Relaxed structures from a DFT study of an adlayer of C6H6 on Si-terminated C49-TiSi2(021) (axes a < c < b)

They can include metastable forms and reference structures, such as a clean host or a free molecule. Learned potentials proposed many of the starting structures, and made any amorphous part.

A slab (C36H36Si84Ti42), relaxed in rev-vdW-DF2 with the first 70 atoms held:
198
Lattice="14.5656 0 0 -6.4782 13.0456 0 0 0 27.5" pbc="T T F"
Si 7.088 1.365 6
Si 4.082 3.228 6
Si 1.076 5.092 6
Si -1.93 6.956 6
Si 9.629 8.819 6
Si 6.623 10.683 6
Si 3.616 12.547 6
Si 0.186 0.299 6.371
Si 11.745 2.163 6.371
Si 8.739 4.027 6.371
Si 5.732 5.89 6.371
Si 2.726 7.754 6.371
Si -0.28 9.618 6.371
Si -3.286 11.481 6.371
Ti 4.557 0.638 7.026
Ti 1.551 2.502 7.026
Ti -1.455 4.365 7.026
Ti 10.104 6.229 7.026
Ti 7.098 8.092 7.026
Ti 4.091 9.956 7.026
Ti 1.085 11.82 7.026
Ti 9.312 1.595 7.299
Ti 6.306 3.459 7.299
Ti 3.3 5.322 7.299
Ti 0.293 7.186 7.299
Ti -2.713 9.05 7.299
Ti 8.846 10.913 7.299
Ti 5.84 12.777 7.299
Si 2.124 0.07 7.954
Si -0.882 1.933 7.954
Si 10.677 3.797 7.954
Si 7.671 5.661 7.954
Si 4.665 7.524 7.954
Si 1.658 9.388 7.954
Si -1.348 11.252 7.954
Si 6.78 0.868 8.325
Si 3.774 2.732 8.325
Si 0.768 4.595 8.325
Si -2.238 6.459 8.325
Si 9.321 8.323 8.325
Si 6.315 10.186 8.325
Si 3.309 12.05 8.325
Si 10.971 0.914 9.162
Si 7.964 2.778 9.162
Si 4.958 4.641 9.162
Si 1.952 6.505 9.162
Si -1.054 8.369 9.162
Si -4.061 10.232 9.162
Si 7.499 12.096 9.162
Si 1.062 1.712 9.533
Si 12.621 3.576 9.533
Si 9.615 5.44 9.533
Si 6.608 7.303 9.533
Si 3.602 9.167 9.533
Si 0.596 11.031 9.533
Si -2.41 12.894 9.533
Ti 8.439 0.187 10.188
Ti 5.433 2.051 10.188
Ti 2.427 3.915 10.188
Ti -0.579 5.778 10.188
Ti -3.586 7.642 10.188
Ti 7.974 9.506 10.188
Ti 4.967 11.369 10.188
Ti 13.194 1.145 10.46
Ti 10.188 3.008 10.46
Ti 7.182 4.872 10.46
Ti 4.176 6.736 10.46
Ti 1.169 8.599 10.46
Ti -1.837 10.463 10.46
Ti -4.843 12.326 10.46
Si 2.997 1.478 11.149
Si -0.01 3.321 11.139
Si 11.535 5.208 11.106
Si 8.528 7.06 11.134
Si 5.539 8.93 11.137
Si 2.534 10.793 11.138
Si -0.477 12.665 11.152
Si 10.697 0.362 11.467
Si 7.615 2.254 11.495
Si 4.611 4.12 11.506
Si 1.619 5.967 11.524
Si -1.367 7.856 11.505
Si -4.392 9.71 11.515
Si 7.16 11.565 11.526
Si 0.249 0.436 12.329
Si 5.83 6.016 12.326
Si 2.809 7.872 12.324
Si -0.195 9.754 12.329
Si -3.203 11.621 12.311
Si 11.799 2.298 12.352
Si 8.777 4.083 12.465
Si 10.496 6.938 12.74
Si 4.966 1.314 12.832
Si 1.942 3.168 12.832
Si -1.044 4.996 12.785
Si 7.515 8.75 12.806
Si 4.514 10.607 12.793
Si 1.495 12.456 12.81
Ti 9.392 1.524 13.169
Ti 6.271 3.536 13.328
Ti 3.344 5.385 13.347
Ti -2.665 9.14 13.331
Ti 8.884 10.986 13.332
Ti 0.326 7.242 13.363
Ti 5.856 12.862 13.363
Ti 11.023 4.487 13.535
Ti 2.49 0.675 13.619
Ti -0.58 2.542 13.625
Ti 8.124 6.258 13.62
Ti 5.048 8.126 13.611
Ti 2.044 9.979 13.615
Ti -0.967 11.873 13.633
Si -2.168 6.599 14.215
Si 9.405 8.498 14.324
Si 6.392 10.292 14.349
Si 3.41 12.136 14.329
Si 6.914 1.031 14.393
Si 3.816 2.851 14.364
Si 0.792 4.694 14.374
Si 0.111 0.204 14.647
Si 5.717 5.788 14.638
Si 2.667 7.644 14.648
Si -0.335 9.538 14.649
Si -3.34 11.393 14.636
Si 11.492 2.163 14.747
Si 8.354 3.093 14.794
C 9.916 5.046 15.405
H 9.127 5.827 15.559
C 11.256 5.671 15.757
H 11.059 6.718 16.074
C 9.514 3.783 16.173
C 10.726 2.884 16.495
C 12.075 4.947 16.755
H 1.348 12.242 16.765
H 6.002 12.248 16.754
H 10.428 2.015 17.101
C 11.813 3.671 17.12
H 8.982 4.025 17.114
H -1.649 5.486 17.202
H 6.747 6.766 17.216
H 1.505 5.479 17.292
H -3.695 9.032 17.301
H -5.281 10.955 17.261
H 0.141 7.553 17.413
H 8.797 8.134 17.391
H 6.538 1.192 17.496
H 5.935 9.893 17.537
C -3.36 10.021 17.623
C -4.246 11.103 17.58
C 1.729 12.871 17.575
C 1.946 6.4 17.683
C 6.453 11.982 17.714
C 1.18 7.566 17.756
H 3.517 11.696 17.848
H 1.986 0.176 17.91
H 12.457 3.176 17.853
C 7.484 0.948 17.986
H 3.882 5.506 18.019
C 7.453 6.577 18.028
C -3.805 12.375 17.958
H 13.583 0.951 18.135
C 3.282 6.417 18.091
C 8.616 7.344 18.126
H -1.361 9.356 18.095
C -2.046 10.205 18.055
C 1.746 8.747 18.241
C 6.408 10.658 18.16
C 2.943 12.56 18.189
H 1.154 9.665 18.286
C -1.609 11.476 18.433
C -2.488 12.561 18.377
C 7.066 12.964 18.494
C 3.846 7.596 18.582
H 4.337 0.51 18.663
C 3.078 8.759 18.659
H -0.58 11.628 18.766
H 6.285 4.978 18.892
H 4.889 7.608 18.906
C 7.975 1.755 19.013
C 7.197 5.577 18.968
H 3.521 9.678 19.046
C 9.911 0.318 19.223
C 9.526 7.107 19.157
H 10.43 7.714 19.242
H 7.414 2.636 19.327
C 6.973 10.319 19.391
C 9.187 1.44 19.633
H 10.864 0.074 19.696
H 6.951 9.284 19.737
C 7.63 12.624 19.726
C 8.104 5.344 20.004
C 9.27 6.105 20.095
C 7.582 11.303 20.174
H 0.028 0.344 20.335
H 9.573 2.076 20.432
H 7.902 4.569 20.746
H 9.981 5.92 20.903
H 8.029 11.036 21.133

A slab (C36H36Si84Ti42), relaxed in rev-vdW-DF2 with the first 70 atoms held:
198
Lattice="14.5656 0 0 -6.4782 13.0456 0 0 0 27.5" pbc="T T F"
Si 7.088 1.365 6
Si 4.082 3.228 6
Si 1.076 5.092 6
Si -1.93 6.956 6
Si 9.629 8.819 6
Si 6.623 10.683 6
Si 3.616 12.547 6
Si 0.186 0.299 6.371
Si 11.745 2.163 6.371
Si 8.739 4.027 6.371
Si 5.732 5.89 6.371
Si 2.726 7.754 6.371
Si -0.28 9.618 6.371
Si -3.286 11.481 6.371
Ti 4.557 0.638 7.026
Ti 1.551 2.502 7.026
Ti -1.455 4.365 7.026
Ti 10.104 6.229 7.026
Ti 7.098 8.092 7.026
Ti 4.091 9.956 7.026
Ti 1.085 11.82 7.026
Ti 9.312 1.595 7.299
Ti 6.306 3.459 7.299
Ti 3.3 5.322 7.299
Ti 0.293 7.186 7.299
Ti -2.713 9.05 7.299
Ti 8.846 10.913 7.299
Ti 5.84 12.777 7.299
Si 2.124 0.07 7.954
Si -0.882 1.933 7.954
Si 10.677 3.797 7.954
Si 7.671 5.661 7.954
Si 4.665 7.524 7.954
Si 1.658 9.388 7.954
Si -1.348 11.252 7.954
Si 6.78 0.868 8.325
Si 3.774 2.732 8.325
Si 0.768 4.595 8.325
Si -2.238 6.459 8.325
Si 9.321 8.323 8.325
Si 6.315 10.186 8.325
Si 3.309 12.05 8.325
Si 10.971 0.914 9.162
Si 7.964 2.778 9.162
Si 4.958 4.641 9.162
Si 1.952 6.505 9.162
Si -1.054 8.369 9.162
Si -4.061 10.232 9.162
Si 7.499 12.096 9.162
Si 1.062 1.712 9.533
Si 12.621 3.576 9.533
Si 9.615 5.44 9.533
Si 6.608 7.303 9.533
Si 3.602 9.167 9.533
Si 0.596 11.031 9.533
Si -2.41 12.894 9.533
Ti 8.439 0.187 10.188
Ti 5.433 2.051 10.188
Ti 2.427 3.915 10.188
Ti -0.579 5.778 10.188
Ti -3.586 7.642 10.188
Ti 7.974 9.506 10.188
Ti 4.967 11.369 10.188
Ti 13.194 1.145 10.46
Ti 10.188 3.008 10.46
Ti 7.182 4.872 10.46
Ti 4.176 6.736 10.46
Ti 1.169 8.599 10.46
Ti -1.837 10.463 10.46
Ti -4.843 12.326 10.46
Si -0.01 3.322 11.138
Si 11.536 5.208 11.103
Si 8.525 7.062 11.135
Si 5.54 8.93 11.139
Si 2.533 10.796 11.14
Si 3.001 1.481 11.152
Si -0.476 12.664 11.154
Si 10.696 0.358 11.468
Si 7.615 2.254 11.494
Si 4.61 4.117 11.507
Si 1.619 5.968 11.525
Si -1.366 7.855 11.505
Si -4.393 9.71 11.518
Si 7.16 11.564 11.526
Si 0.249 0.435 12.329
Si 11.801 2.297 12.341
Si 5.827 6.011 12.327
Si 2.808 7.871 12.332
Si -0.196 9.75 12.329
Si -3.203 11.62 12.322
Si 8.777 4.083 12.462
Si 10.494 6.934 12.734
Si 4.981 1.305 12.836
Si 1.933 3.171 12.828
Si -1.043 4.996 12.784
Si 7.512 8.754 12.818
Si 4.517 10.606 12.79
Si 1.49 12.461 12.812
Ti 9.394 1.523 13.167
Ti 6.271 3.535 13.328
Ti 3.347 5.382 13.348
Ti -2.662 9.134 13.334
Ti 8.883 10.986 13.339
Ti 0.325 7.241 13.371
Ti 5.857 12.862 13.366
Ti 11.023 4.483 13.531
Ti 2.492 0.683 13.62
Ti -0.582 2.541 13.621
Ti 8.121 6.256 13.621
Ti 5.048 8.126 13.609
Ti 2.044 9.985 13.613
Ti -0.958 11.868 13.634
Si -2.174 6.597 14.211
Si 3.818 2.851 14.339
Si 9.409 8.488 14.323
Si 3.409 12.142 14.319
Si 6.923 1.023 14.433
Si 0.786 4.692 14.379
Si 6.377 10.3 14.364
Si 0.116 0.209 14.645
Si 5.727 5.794 14.645
Si -3.34 11.389 14.637
Si 11.496 2.161 14.731
Si 2.665 7.64 14.652
Si -0.319 9.54 14.656
Si 8.348 3.091 14.786
C 9.919 5.035 15.401
H 9.132 5.816 15.563
C 11.264 5.656 15.746
H 11.069 6.698 16.083
C 9.515 3.769 16.165
C 10.726 2.869 16.485
C 12.096 4.919 16.723
H -2.803 8.851 16.724
H 10.428 1.997 17.087
C 11.826 3.647 17.097
H 8.982 4.015 17.105
H -1.6 5.438 17.136
H 7.809 8.685 17.108
H 12.759 0.519 17.191
H 5.342 8.404 17.161
H -4.485 10.586 17.274
H 7.192 11.259 17.304
H 4.198 4.008 17.531
H 1.714 4.2 17.566
C 5.984 7.659 17.641
C 7.37 7.821 17.614
H 2.542 13.014 17.625
C 3.582 3.116 17.662
C 2.189 3.223 17.683
H 3.944 10.967 17.734
H 5.281 1.788 17.765
C 4.191 1.865 17.795
C 1.406 2.078 17.826
H 0.317 2.154 17.829
H 12.495 3.144 17.802
C -3.151 8.959 17.756
C 2.858 10.888 17.826
C 2.068 12.04 17.767
H 0.067 12.847 17.831
C 3.408 0.719 17.94
C 0.682 11.946 17.887
C 2.015 0.826 17.953
H 2.871 8.741 18.048
C 2.255 9.642 18
H -2.6 12.783 18.038
C 0.866 9.547 18.117
C -4.088 9.946 18.068
C 0.078 10.7 18.063
H -5.083 12.979 18.067
C 6.133 12.968 18.097
C 8.199 6.874 18.219
H 9.283 7.011 18.207
H -1.007 10.622 18.162
C 6.649 11.671 18.161
H 4.338 6.418 18.29
C 5.424 6.545 18.269
H 0.393 8.572 18.258
H -1.913 7.359 18.518
C 7.637 5.76 18.848
C -2.646 8.131 18.761
C 6.251 5.593 18.871
H 11.497 1.456 19.139
C 11.902 0.443 19.18
H 8.284 5.024 19.332
C 6.452 10.896 19.306
H 5.813 4.723 19.365
H 6.845 9.879 19.352
C -4.512 10.114 19.387
H -5.24 10.889 19.634
C -3.077 8.292 20.079
C 5.222 12.713 20.323
C -4.007 9.286 20.392
C 5.736 11.417 20.386
H -2.683 7.646 20.865
H 11.136 0.073 21.164
H 5.573 10.807 21.276
H -4.341 9.416 21.422

A slab (C36H36Si84Ti42), relaxed in rev-vdW-DF2 with the first 70 atoms held:
198
Lattice="14.5656 0 0 -6.4782 13.0456 0 0 0 27.5" pbc="T T F"
Si 7.088 1.365 6
Si 4.082 3.228 6
Si 1.076 5.092 6
Si -1.93 6.956 6
Si 9.629 8.819 6
Si 6.623 10.683 6
Si 3.616 12.547 6
Si 0.186 0.299 6.371
Si 11.745 2.163 6.371
Si 8.739 4.027 6.371
Si 5.732 5.89 6.371
Si 2.726 7.754 6.371
Si -0.28 9.618 6.371
Si -3.286 11.481 6.371
Ti 4.557 0.638 7.026
Ti 1.551 2.502 7.026
Ti -1.455 4.365 7.026
Ti 10.104 6.229 7.026
Ti 7.098 8.092 7.026
Ti 4.091 9.956 7.026
Ti 1.085 11.82 7.026
Ti 9.312 1.595 7.299
Ti 6.306 3.459 7.299
Ti 3.3 5.322 7.299
Ti 0.293 7.186 7.299
Ti -2.713 9.05 7.299
Ti 8.846 10.913 7.299
Ti 5.84 12.777 7.299
Si 2.124 0.07 7.954
Si -0.882 1.933 7.954
Si 10.677 3.797 7.954
Si 7.671 5.661 7.954
Si 4.665 7.524 7.954
Si 1.658 9.388 7.954
Si -1.348 11.252 7.954
Si 6.78 0.868 8.325
Si 3.774 2.732 8.325
Si 0.768 4.595 8.325
Si -2.238 6.459 8.325
Si 9.321 8.323 8.325
Si 6.315 10.186 8.325
Si 3.309 12.05 8.325
Si 10.971 0.914 9.162
Si 7.964 2.778 9.162
Si 4.958 4.641 9.162
Si 1.952 6.505 9.162
Si -1.054 8.369 9.162
Si -4.061 10.232 9.162
Si 7.499 12.096 9.162
Si 1.062 1.712 9.533
Si 12.621 3.576 9.533
Si 9.615 5.44 9.533
Si 6.608 7.303 9.533
Si 3.602 9.167 9.533
Si 0.596 11.031 9.533
Si -2.41 12.894 9.533
Ti 8.439 0.187 10.188
Ti 5.433 2.051 10.188
Ti 2.427 3.915 10.188
Ti -0.579 5.778 10.188
Ti -3.586 7.642 10.188
Ti 7.974 9.506 10.188
Ti 4.967 11.369 10.188
Ti 13.194 1.145 10.46
Ti 10.188 3.008 10.46
Ti 7.182 4.872 10.46
Ti 4.176 6.736 10.46
Ti 1.169 8.599 10.46
Ti -1.837 10.463 10.46
Ti -4.843 12.326 10.46
Si 3.001 1.474 11.143
Si -0.006 3.333 11.12
Si 11.523 5.194 11.121
Si 8.53 7.072 11.115
Si 5.524 8.93 11.134
Si 2.537 10.794 11.138
Si -0.472 12.661 11.137
Si 10.633 0.39 11.541
Si 7.697 2.238 11.464
Si 4.614 4.129 11.491
Si 1.649 6.017 11.472
Si -1.36 7.891 11.49
Si -4.379 9.73 11.498
Si 7.173 11.573 11.507
Si 0.269 0.446 12.326
Si 11.834 2.318 12.282
Si 2.854 7.904 12.316
Si -0.181 9.774 12.33
Si -3.2 11.636 12.314
Si 8.806 4.167 12.37
Si 5.773 5.95 12.467
Si -1.109 5.055 12.73
Si 7.485 8.805 12.738
Si 4.967 1.27 12.81
Si 1.968 3.147 12.821
Si 4.509 10.622 12.821
Si 1.512 12.478 12.79
Si 10.526 6.851 12.857
Ti 6.378 3.385 13.164
Ti 0.39 7.275 13.279
Ti -2.69 9.152 13.338
Ti 8.894 11.007 13.329
Ti 5.906 12.843 13.332
Ti 9.327 1.701 13.398
Ti 3.249 5.392 13.351
Ti 2.508 0.692 13.623
Ti -0.538 2.584 13.585
Ti 8.018 6.354 13.551
Ti 5.119 8.127 13.617
Ti 2.039 9.994 13.609
Ti -0.963 11.847 13.614
Ti 11.052 4.348 13.662
Si 0.776 4.789 14.188
Si 9.37 8.489 14.222
Si 6.877 0.948 14.337
Si -2.009 6.764 14.274
Si 6.399 10.359 14.338
Si 3.899 2.885 14.407
Si 3.357 12.149 14.379
Si 0.128 0.194 14.64
Si 11.649 1.911 14.61
Si 2.737 7.669 14.636
Si -0.368 9.464 14.65
Si -3.34 11.407 14.635
Si 8.422 3.992 14.743
Si 5.327 4.93 14.79
C 6.868 6.905 15.395
H 6.062 7.671 15.545
C 12.678 3.549 15.606
C -0.35 3.809 15.673
C 11.771 4.728 15.721
C 8.191 7.552 15.758
H 0.179 2.89 15.985
H 7.991 8.607 16.044
C -2.156 6.061 16.075
C 6.48 5.634 16.161
H 10.914 4.494 16.367
H 12.496 2.87 16.466
C 7.702 4.752 16.5
C -0.044 4.92 16.637
H -2.883 6.714 16.582
H 4.848 1.281 16.803
C -0.888 5.959 16.826
C 8.988 6.853 16.785
H 7.403 3.885 17.108
H 5.946 5.866 17.102
H 5.557 12.621 17.136
H 9.829 0.726 17.203
H 0.903 4.849 17.18
C 8.747 5.572 17.152
H 9.78 7.428 17.269
H -4.15 12.948 17.35
H 8.331 11.584 17.416
H -0.619 6.76 17.521
C 11.928 0.513 17.687
C 10.688 1.161 17.721
C 5.294 1.782 17.666
H 3.815 3.351 17.698
H 1.337 9.817 17.72
H 3.323 11.307 17.807
C -4.142 11.959 17.814
H 6.902 0.354 17.851
H 9.37 5.112 17.926
H 1.623 7.352 17.929
C 2.333 9.392 17.863
C 3.449 10.228 17.907
C -5.315 11.199 17.864
C 2.494 8.009 17.973
C 3.771 7.463 18.13
C 4.725 9.683 18.063
H 5.598 10.339 18.097
C 4.716 2.949 18.17
H 3.894 6.38 18.206
C 4.887 8.301 18.176
H 13.997 0.576 18.315
C 13.029 1.08 18.336
C 6.449 1.262 18.256
H 5.887 7.875 18.299
H -2.042 12.044 18.308
C 10.552 2.372 18.404
H 9.58 2.869 18.428
C -2.957 11.45 18.351
H 8.342 9.35 18.516
C 9.26 9.941 18.466
C -2.945 10.184 18.939
C 12.892 2.296 19.011
C 11.654 2.943 19.044
C -4.12 9.433 19.004
C 5.296 3.602 19.26
C 7.023 1.909 19.353
H -2.017 9.785 19.355
H -0.811 2.744 19.508
H -4.115 8.449 19.479
H 11.552 3.897 19.565
H 4.847 4.516 19.656
H 7.92 1.498 19.821
C 6.449 3.081 19.851
H 6.901 3.589 20.706
